Relaxed crystal structures

Ca6Zn2N (Fm-3m), relaxed in r2SCAN:
{"group": "Fm-3m", "cell": {"a": 9.937}, "sites": [["Ca", "24e", 0.2389, 0, 0], ["Zn", "8c", 0.25, 0.25, 0.25], ["N", "4a", 0, 0, 0]]}
